Relaxed structures from a DFT study of atomic O adsorbed on fluorinated α-Al2O3(0001), with 15.3 bridging F per nm²

They can include metastable forms and reference structures, such as a clean host or a free molecule. Learned potentials proposed many of the starting structures, and made any amorphous part.

A slab (Al42F42O43, net moment 2 μB), relaxed in r2SCAN+rVV10 with the first 28 atoms held:
127
Lattice="12.5758 0 0 -6.2879 10.891 0 0 0 23" pbc="T T F"
F 10.91 0.639 5
F 1.387 1.123 5.001
F 3.873 1.349 5.001
F 6.419 2.195 5.001
F 9.472 2.679 5
F -0.618 2.905 5
F 1.928 3.751 5
F 4.981 4.235 5
F 7.466 4.461 5
F -2.563 5.307 5
F 0.489 5.791 5
F 2.975 6.017 5
F 5.521 6.863 5
F -4.002 7.347 5
F -1.516 7.573 5
F 1.03 8.419 5.001
F 4.082 8.903 5
F 6.568 9.129 5
F -3.462 9.975 5
F -0.409 10.459 5
F 2.077 10.684 5
Al 5.391 1.038 5.824
Al 0.899 2.593 5.824
Al 8.984 4.149 5.824
Al 4.492 5.705 5.824
Al 0.001 7.261 5.824
Al -4.49 8.817 5.824
Al 3.594 10.373 5.824
Al 2.696 0.519 6.153
Al 10.78 2.075 6.152
Al 6.289 3.631 6.153
Al 1.797 5.186 6.152
Al -2.694 6.742 6.152
Al 5.391 8.298 6.152
Al 0.899 9.854 6.152
O 4.28 0.076 7.066
O 6.778 0.556 7.066
O 9.605 0.924 7.066
O -0.212 1.632 7.066
O 2.287 2.112 7.066
O 5.114 2.48 7.066
O 7.873 3.188 7.066
O 10.371 3.668 7.066
O 0.622 4.035 7.065
O 3.381 4.744 7.066
O 5.88 5.224 7.066
O 8.707 5.592 7.066
O -1.11 6.3 7.066
O 1.389 6.78 7.066
O 4.215 7.147 7.066
O 6.975 7.856 7.066
O -3.103 8.335 7.065
O -0.276 8.704 7.066
O 2.483 9.412 7.066
O 4.982 9.891 7.066
O -4.768 10.259 7.066
Al 0.001 0 7.881
Al 8.085 1.556 7.881
Al 3.594 3.112 7.88
Al -0.897 4.668 7.881
Al 7.187 6.224 7.881
Al 2.696 7.78 7.881
Al -1.796 9.335 7.88
Al 5.391 1.038 8.426
Al 0.899 2.593 8.425
Al 8.984 4.149 8.426
Al 4.492 5.705 8.426
Al 0.001 7.261 8.426
Al -4.491 8.817 8.425
Al 3.594 10.373 8.426
O 8.362 0.113 9.242
O 11.188 0.483 9.242
O 1.113 0.961 9.242
O 3.87 1.669 9.242
O 6.697 2.038 9.242
O 9.197 2.517 9.242
O -0.621 3.225 9.242
O 2.206 3.594 9.241
O 4.706 4.073 9.242
O 7.463 4.78 9.242
O -2.286 5.15 9.242
O 0.215 5.628 9.24
O 2.972 6.336 9.242
O 5.799 6.706 9.242
O 8.299 7.185 9.241
O -1.519 7.893 9.241
O 1.307 8.261 9.243
O 3.808 8.74 9.241
O 6.565 9.448 9.242
O -3.184 9.818 9.241
O -0.684 10.296 9.243
Al 2.695 0.519 10.163
Al 10.78 2.075 10.163
Al 6.289 3.631 10.163
Al 1.798 5.184 10.158
Al -2.694 6.742 10.163
Al 5.39 8.298 10.163
Al 0.9 9.854 10.163
Al 0.001 0 10.476
Al 8.086 1.556 10.476
Al 3.594 3.112 10.476
Al -0.897 4.669 10.477
Al 7.187 6.224 10.476
Al 2.696 7.781 10.478
Al -1.797 9.336 10.475
F 7.056 0.401 11.311
F 9.6 1.243 11.31
F -0.485 1.469 11.31
F 2.566 1.957 11.31
F 5.109 2.799 11.311
F 7.6 3.024 11.311
F -1.926 3.513 11.311
F 0.618 4.356 11.31
F 3.107 4.581 11.309
F 6.158 5.069 11.31
F 8.702 5.91 11.31
F -1.381 6.139 11.308
F 1.664 6.623 11.308
F 4.209 7.467 11.312
F 6.701 7.692 11.31
F -2.825 8.181 11.31
F -0.282 9.022 11.312
F 2.21 9.25 11.309
F 5.26 9.736 11.31
F -4.772 10.578 11.311
F -2.282 10.804 11.311
O 0.655 7.608 13.573

A slab (Al42F42O43, net moment 2 μB), relaxed in r2SCAN+rVV10 with the first 28 atoms held:
127
Lattice="12.5758 0 0 -6.2879 10.891 0 0 0 23" pbc="T T F"
F 10.91 0.639 5
F 1.387 1.123 5.001
F 3.873 1.349 5.001
F 6.419 2.195 5.001
F 9.472 2.679 5
F -0.618 2.905 5
F 1.928 3.751 5
F 4.981 4.235 5
F 7.466 4.461 5
F -2.563 5.307 5
F 0.489 5.791 5
F 2.975 6.017 5
F 5.521 6.863 5
F -4.002 7.347 5
F -1.516 7.573 5
F 1.03 8.419 5.001
F 4.082 8.903 5
F 6.568 9.129 5
F -3.462 9.975 5
F -0.409 10.459 5
F 2.077 10.684 5
Al 5.391 1.038 5.824
Al 0.899 2.593 5.824
Al 8.984 4.149 5.824
Al 4.492 5.705 5.824
Al 0.001 7.261 5.824
Al -4.49 8.817 5.824
Al 3.594 10.373 5.824
Al 2.696 0.519 6.153
Al 10.78 2.075 6.152
Al 6.289 3.631 6.152
Al 1.797 5.186 6.152
Al -2.694 6.742 6.152
Al 5.391 8.298 6.152
Al 0.899 9.854 6.152
O 4.28 0.076 7.066
O 6.778 0.556 7.066
O 9.605 0.924 7.066
O -0.212 1.632 7.066
O 2.287 2.112 7.066
O 5.113 2.48 7.066
O 7.873 3.188 7.066
O 10.371 3.668 7.066
O 0.622 4.036 7.066
O 3.382 4.744 7.065
O 5.88 5.224 7.066
O 8.707 5.592 7.066
O -1.11 6.3 7.066
O 1.389 6.779 7.066
O 4.215 7.147 7.066
O 6.975 7.856 7.066
O -3.103 8.336 7.066
O -0.276 8.704 7.066
O 2.483 9.411 7.066
O 4.982 9.891 7.066
O -4.768 10.259 7.066
Al 0.001 0 7.881
Al 8.085 1.556 7.88
Al 3.594 3.112 7.881
Al -0.897 4.668 7.883
Al 7.187 6.224 7.88
Al 2.696 7.779 7.881
Al -1.795 9.335 7.88
Al 5.39 1.038 8.426
Al 0.899 2.594 8.426
Al 8.984 4.149 8.425
Al 4.493 5.705 8.426
Al 0.001 7.261 8.425
Al -4.491 8.818 8.425
Al 3.594 10.372 8.425
O 8.361 0.112 9.242
O 11.188 0.482 9.241
O 1.112 0.961 9.242
O 3.87 1.668 9.242
O 6.697 2.038 9.242
O 9.196 2.516 9.24
O -0.621 3.224 9.242
O 2.207 3.594 9.241
O 4.707 4.073 9.241
O 7.464 4.78 9.242
O -2.285 5.15 9.242
O 0.214 5.629 9.242
O 2.972 6.336 9.241
O 5.799 6.706 9.242
O 8.299 7.185 9.241
O -1.52 7.893 9.24
O 1.307 8.262 9.242
O 3.808 8.74 9.242
O 6.565 9.448 9.242
O -3.184 9.818 9.242
O -0.684 10.296 9.242
Al 2.695 0.519 10.163
Al 10.779 2.074 10.16
Al 6.289 3.631 10.163
Al 1.798 5.186 10.162
Al -2.695 6.743 10.158
Al 5.391 8.298 10.163
Al 0.899 9.853 10.163
Al 0 0.001 10.476
Al 8.085 1.555 10.475
Al 3.595 3.112 10.476
Al -0.895 4.667 10.482
Al 7.188 6.223 10.476
Al 2.696 7.779 10.476
Al -1.796 9.336 10.475
F 7.056 0.401 11.31
F 9.599 1.241 11.309
F -0.487 1.47 11.31
F 2.566 1.957 11.31
F 5.109 2.798 11.31
F 7.601 3.024 11.31
F -1.935 3.513 11.305
F 0.622 4.351 11.307
F 3.111 4.581 11.309
F 6.16 5.069 11.311
F 8.704 5.91 11.31
F -1.383 6.142 11.307
F 1.667 6.624 11.311
F 4.21 7.466 11.311
F 6.702 7.692 11.31
F -2.825 8.181 11.309
F -0.282 9.021 11.31
F 2.209 9.247 11.311
F 5.26 9.736 11.311
F -4.773 10.579 11.311
F -2.282 10.804 11.311
O -1.485 4.889 13.761

A slab (Al42F42O43, net moment 2 μB), relaxed in r2SCAN+rVV10 with the first 28 atoms held:
127
Lattice="12.5758 0 0 -6.2879 10.891 0 0 0 23" pbc="T T F"
F 10.91 0.639 5
F 1.387 1.123 5.001
F 3.873 1.349 5.001
F 6.419 2.195 5.001
F 9.472 2.679 5
F -0.618 2.905 5
F 1.928 3.751 5
F 4.981 4.235 5
F 7.466 4.461 5
F -2.563 5.307 5
F 0.489 5.791 5
F 2.975 6.017 5
F 5.521 6.863 5
F -4.002 7.347 5
F -1.516 7.573 5
F 1.03 8.419 5.001
F 4.082 8.903 5
F 6.568 9.129 5
F -3.462 9.975 5
F -0.409 10.459 5
F 2.077 10.684 5
Al 5.391 1.038 5.824
Al 0.899 2.593 5.824
Al 8.984 4.149 5.824
Al 4.492 5.705 5.824
Al 0.001 7.261 5.824
Al -4.49 8.817 5.824
Al 3.594 10.373 5.824
Al 2.696 0.519 6.153
Al 10.78 2.075 6.152
Al 6.289 3.631 6.153
Al 1.797 5.186 6.152
Al -2.694 6.742 6.152
Al 5.391 8.298 6.152
Al 0.899 9.854 6.152
O 4.28 0.076 7.066
O 6.778 0.556 7.066
O 9.605 0.924 7.066
O -0.212 1.632 7.066
O 2.287 2.112 7.066
O 5.113 2.48 7.066
O 7.873 3.188 7.066
O 10.371 3.668 7.065
O 0.622 4.036 7.066
O 3.382 4.744 7.066
O 5.88 5.224 7.066
O 8.707 5.592 7.066
O -1.11 6.3 7.066
O 1.389 6.78 7.066
O 4.215 7.148 7.066
O 6.975 7.856 7.066
O -3.103 8.335 7.066
O -0.276 8.703 7.066
O 2.483 9.412 7.066
O 4.982 9.892 7.066
O -4.767 10.259 7.066
Al 0.001 0 7.881
Al 8.085 1.556 7.881
Al 3.594 3.112 7.881
Al -0.897 4.668 7.881
Al 7.187 6.224 7.881
Al 2.696 7.78 7.88
Al -1.796 9.335 7.88
Al 5.39 1.038 8.426
Al 0.899 2.593 8.426
Al 8.984 4.149 8.425
Al 4.492 5.705 8.426
Al 0.001 7.261 8.426
Al -4.49 8.817 8.425
Al 3.594 10.373 8.425
O 8.362 0.113 9.242
O 11.189 0.482 9.242
O 1.113 0.961 9.241
O 3.87 1.668 9.242
O 6.697 2.038 9.242
O 9.197 2.517 9.242
O -0.621 3.224 9.242
O 2.206 3.594 9.242
O 4.706 4.073 9.242
O 7.463 4.78 9.241
O -2.285 5.15 9.241
O 0.215 5.629 9.242
O 2.972 6.336 9.242
O 5.799 6.706 9.242
O 8.299 7.185 9.242
O -1.52 7.892 9.242
O 1.307 8.262 9.242
O 3.807 8.741 9.241
O 6.565 9.448 9.241
O -3.183 9.818 9.242
O -0.684 10.296 9.242
Al 2.696 0.519 10.164
Al 10.78 2.075 10.163
Al 6.289 3.631 10.163
Al 1.798 5.186 10.163
Al -2.693 6.741 10.161
Al 5.389 8.299 10.16
Al 0.9 9.854 10.163
Al 0.001 0 10.477
Al 8.085 1.556 10.476
Al 3.594 3.112 10.476
Al -0.897 4.668 10.476
Al 7.188 6.222 10.477
Al 2.696 7.779 10.476
Al -1.795 9.337 10.475
F 7.057 0.401 11.31
F 9.6 1.243 11.31
F -0.485 1.469 11.31
F 2.565 1.957 11.31
F 5.109 2.798 11.31
F 7.599 3.025 11.31
F -1.926 3.513 11.31
F 0.618 4.354 11.31
F 3.108 4.58 11.31
F 6.158 5.069 11.31
F 8.704 5.909 11.308
F -1.383 6.137 11.31
F 1.667 6.625 11.311
F 4.211 7.466 11.31
F 6.701 7.694 11.309
F -2.824 8.181 11.311
F -0.281 9.022 11.31
F 2.21 9.248 11.31
F 5.261 9.736 11.31
F -4.772 10.576 11.308
F -2.281 10.804 11.31
O -4.427 8.224 13.553
